Relaxed structures: Immm CsS(011) on P63/mmc InGaO3(0001)

4 cells of CsS(011) on 12 of InGaO3(0001), with [100] along [2-1-10]; the film is strained by −0.1% and −2.9% in the plane and +1.4% along its normal. The learned potential PET-MAD placed the film on the substrate, for up to three pairs of terminations. DFT then relaxed up to 6 Å on each side of the interface, with the rest of the substrate held and the rest of the film rigid, and the same atoms of each slab alone.

The interface (32 Cs, 36 Ga, 36 In, 108 O and 32 S atoms), relaxed in r2SCAN+rVV10:
244
Lattice="-4.9823 8.6296 0 -9.9645 -5.753 0 0 0 56" pbc="T T F"
O -8.7 -3.109 7.404
O -10.361 -0.233 7.404
O -3.718 -0.233 7.404
O -12.022 2.644 7.404
O -5.379 2.644 7.404
O -7.039 5.52 7.404
Ga -9.592 -1.706 8.104
Ga -11.252 1.171 8.104
Ga -4.609 1.171 8.104
Ga -12.913 4.047 8.104
Ga -6.27 4.047 8.104
Ga -7.931 6.924 8.104
O -8.26 -4.769 9.886
O -9.921 -1.892 9.886
O -3.278 -1.892 9.886
O -11.582 0.985 9.886
O -4.939 0.985 9.886
O -6.6 3.861 9.886
O -6.685 -1.941 9.968
O -8.346 0.936 9.968
O -1.703 0.935 9.968
O -10.007 3.812 9.968
O -3.364 3.812 9.968
O -5.024 6.689 9.968
In -5.025 -2.9 10.924
In -6.686 -0.024 10.924
In -0.043 -0.024 10.924
In -8.346 2.853 10.924
In -1.703 2.853 10.924
In -3.364 5.729 10.924
In -8.274 -2.858 11.08
In -9.934 0.019 11.08
In -3.291 0.019 11.08
In -11.595 2.895 11.08
In -4.952 2.895 11.08
In -6.613 5.772 11.08
O -9.954 -3.828 12.011
O -11.615 -0.952 12.011
O -4.972 -0.952 12.011
O -13.276 1.925 12.011
O -6.633 1.925 12.011
O -8.294 4.801 12.011
O -6.654 -3.84 12.087
O -8.315 -0.963 12.087
O -1.672 -0.963 12.087
O -9.976 1.913 12.087
O -3.333 1.913 12.087
O -4.993 4.79 12.087
Ga -9.964 -3.835 14.005
Ga -6.643 -3.835 14.005
O -8.304 -2.876 14.005
O -4.982 -2.877 14.005
Ga -11.625 -0.959 14.005
Ga -8.304 -0.959 14.005
Ga -4.982 -0.959 14.005
Ga -1.661 -0.959 14.005
O -9.964 0 14.005
O -6.643 0 14.005
O -3.321 0 14.005
O 0 0 14.005
Ga -13.286 1.918 14.005
Ga -9.964 1.918 14.005
Ga -6.643 1.918 14.005
Ga -3.321 1.918 14.005
O -11.625 2.877 14.005
O -8.304 2.877 14.005
O -4.982 2.877 14.005
O -1.661 2.877 14.005
Ga -8.304 4.794 14.005
Ga -4.982 4.794 14.005
O -6.643 5.753 14.005
O -3.321 5.753 14.005
O -9.964 -3.835 15.96
O -6.643 -3.835 15.96
O -11.625 -0.959 15.96
O -8.304 -0.959 15.96
O -4.982 -0.959 15.96
O -1.661 -0.959 15.96
O -13.286 1.918 15.96
O -9.964 1.918 15.96
O -6.643 1.918 15.96
O -3.321 1.918 15.96
O -8.304 4.794 15.96
O -4.982 4.794 15.96
In -8.304 -2.876 17.011
In -4.982 -2.877 17.011
In -9.964 0 17.011
In -6.643 0 17.011
In -3.321 0 17.011
In 0 0 17.011
In -11.625 2.877 17.011
In -8.304 2.877 17.011
In -4.982 2.877 17.011
In -1.661 2.877 17.011
In -6.643 5.753 17.011
In -3.321 5.753 17.011
O -8.304 -4.794 18.063
O -9.964 -1.918 18.063
O -6.643 -1.918 18.063
O -3.321 -1.918 18.063
O -11.625 0.959 18.063
O -8.304 0.959 18.063
O -4.982 0.959 18.063
O -1.661 0.959 18.063
O -9.964 3.835 18.063
O -6.643 3.835 18.063
O -3.321 3.835 18.063
O -4.982 6.712 18.063
Ga -8.304 -4.794 20.018
O -8.304 -2.876 20.018
O -4.982 -2.877 20.018
Ga -9.964 -1.918 20.018
Ga -6.643 -1.918 20.018
Ga -3.321 -1.918 20.018
O -9.964 0 20.018
O -6.643 0 20.018
O -3.321 0 20.018
O 0 0 20.018
Ga -11.625 0.959 20.018
Ga -8.304 0.959 20.018
Ga -4.982 0.959 20.018
Ga -1.661 0.959 20.018
O -11.625 2.877 20.018
O -8.304 2.877 20.018
O -4.982 2.877 20.018
O -1.661 2.877 20.018
Ga -9.964 3.835 20.018
Ga -6.643 3.835 20.018
Ga -3.321 3.835 20.018
O -6.643 5.753 20.018
O -3.321 5.753 20.018
Ga -4.982 6.712 20.018
O -8.302 -4.671 22.036
O -6.707 -1.946 21.953
O -9.961 -1.796 22.033
O -8.367 0.926 21.953
O -4.877 0.899 22.036
O -1.719 0.919 21.952
O -11.624 1.079 22.036
O -10.027 3.804 21.952
O -6.536 3.776 22.033
O -3.381 3.796 21.953
O -8.195 6.652 22.035
O -5.039 6.67 21.953
In -6.616 -0.059 22.843
In -0.037 0.053 22.838
In -8.275 2.815 22.836
In -1.699 2.931 22.836
In -9.937 5.693 22.837
In -3.359 5.806 22.843
In -8.408 -2.751 23.201
In -3.26 -0.154 23.197
In -10.074 0.122 23.193
In -4.931 2.72 23.192
In -11.728 3.006 23.196
In -6.586 5.599 23.2
O -10.197 -3.703 24.113
O -4.98 -1.216 24.107
O -11.862 -0.842 24.119
O -6.66 1.654 24.119
O -13.507 2.046 24.107
O -8.307 4.526 24.114
O -6.692 -3.485 24.225
O -8.368 -0.62 24.224
O -3.056 1.698 24.222
O -10.022 2.256 24.222
O -4.721 4.568 24.223
O -6.364 7.452 24.225
Ga -5.839 -2.242 25.562
Ga -7.557 0.608 25.562
Ga -1.576 1.81 25.561
Ga -9.188 3.48 25.561
Ga -3.254 4.656 25.561
Ga -4.862 7.568 25.561
O -6.585 -0.758 26.346
O -0.622 0.439 26.338
O -9.896 4.993 26.34
O -3.951 6.179 26.348
O -8.29 2.086 26.378
O -2.337 3.284 26.378
Cs -11.474 0.49 28.324
Cs -5.268 1.262 28.326
Cs -7.79 5.482 28.445
Cs -9.068 -3.811 28.454
S -8.299 -0.567 29.229
S -2.124 0.119 29.188
S -10.88 3.784 29.193
S -4.594 4.534 29.237
S -9.517 -1.178 30.803
S -3.318 -0.492 30.784
S -12.005 3.052 30.788
S -5.739 3.785 30.806
Cs -6.249 -2.229 31.346
Cs -8.729 2.124 31.299
Cs -2.484 2.81 31.301
Cs -5.016 7.141 31.348
Cs -9.411 -1.175 34.278
Cs -3.183 -0.456 34.278
Cs -11.902 3.139 34.278
Cs -5.674 3.858 34.278
S -6.139 -2.187 34.898
S -8.631 2.128 34.898
S -2.403 2.847 34.898
S -4.894 7.162 34.898
S -7.404 -2.856 36.45
S -9.896 1.459 36.45
S -3.668 2.178 36.45
S -6.159 6.493 36.45
Cs -10.353 -4.588 37.071
Cs -12.844 -0.273 37.071
Cs -6.617 0.446 37.071
Cs -9.108 4.761 37.071
Cs -7.219 -2.786 40.01
Cs -9.71 1.528 40.01
Cs -3.482 2.248 40.01
Cs -5.973 6.562 40.01
S -10.175 -4.517 40.631
S -12.666 -0.202 40.631
S -6.439 0.517 40.631
S -8.93 4.832 40.631
S -7.703 -0.152 42.183
S -1.476 0.567 42.183
S -10.195 4.163 42.183
S -3.967 4.882 42.183
Cs -10.652 -1.884 42.803
Cs -4.425 -1.165 42.803
Cs -13.144 2.431 42.803
Cs -6.916 3.15 42.803
Cs -7.519 -0.082 45.741
Cs -1.291 0.637 45.741
Cs -10.01 4.232 45.741
Cs -3.782 4.951 45.741
S -10.502 -1.804 46.324
S -4.275 -1.085 46.324
S -12.994 2.511 46.324
S -6.766 3.23 46.324
S -11.693 -2.486 47.934
S -5.465 -1.767 47.934
S -14.184 1.829 47.934
S -7.956 2.548 47.934
Cs -8.474 -3.506 48.522
Cs -10.965 0.808 48.522
Cs -4.737 1.528 48.522
Cs -7.228 5.842 48.522

The strained slab of Immm CsS(011) alone (32 Cs and 32 S atoms), relaxed in r2SCAN+rVV10:
64
Lattice="-4.9823 8.6296 0 -9.9645 -5.753 0 0 0 33.6" pbc="T T F"
Cs -9.005 -3.802 6.841
Cs -11.498 0.515 6.841
Cs -5.27 1.236 6.84
Cs -7.764 5.552 6.841
S -8.278 -0.504 7.394
S -2.05 0.22 7.397
S -10.767 3.811 7.397
S -4.544 4.533 7.394
S -9.466 -1.19 9.004
S -3.239 -0.466 9.006
S -11.956 3.126 9.006
S -5.733 3.847 9.003
Cs -6.215 -2.19 9.607
Cs -8.706 2.122 9.608
Cs -2.481 2.848 9.608
Cs -4.97 7.16 9.607
Cs -9.338 -1.14 12.529
Cs -3.111 -0.421 12.529
Cs -11.829 3.175 12.529
Cs -5.602 3.894 12.529
S -6.067 -2.151 13.15
S -8.559 2.163 13.15
S -2.331 2.882 13.15
S -4.822 7.197 13.15
S -7.332 -2.82 14.702
S -9.823 1.495 14.702
S -3.595 2.214 14.702
S -6.087 6.529 14.702
Cs -10.281 -4.553 15.322
Cs -12.772 -0.238 15.322
Cs -6.544 0.481 15.322
Cs -9.036 4.796 15.322
Cs -7.146 -2.751 18.261
Cs -9.637 1.564 18.261
Cs -3.41 2.283 18.261
Cs -5.901 6.598 18.261
S -10.103 -4.482 18.882
S -12.594 -0.167 18.882
S -6.366 0.552 18.882
S -8.858 4.867 18.882
S -7.631 -0.116 20.434
S -1.403 0.603 20.434
S -10.122 4.198 20.434
S -3.895 4.918 20.434
Cs -10.58 -1.849 21.055
Cs -4.352 -1.13 21.055
Cs -13.071 2.466 21.055
Cs -6.843 3.185 21.055
Cs -7.447 -0.047 23.993
Cs -1.219 0.672 23.993
Cs -9.938 4.268 23.993
Cs -3.71 4.987 23.993
S -10.43 -1.769 24.575
S -4.202 -1.05 24.575
S -12.921 2.546 24.575
S -6.694 3.265 24.575
S -11.621 -2.451 26.186
S -5.393 -1.732 26.186
S -14.112 1.864 26.186
S -7.884 2.583 26.186
Cs -8.401 -3.471 26.773
Cs -10.893 0.844 26.773
Cs -4.665 1.563 26.773
Cs -7.156 5.878 26.773
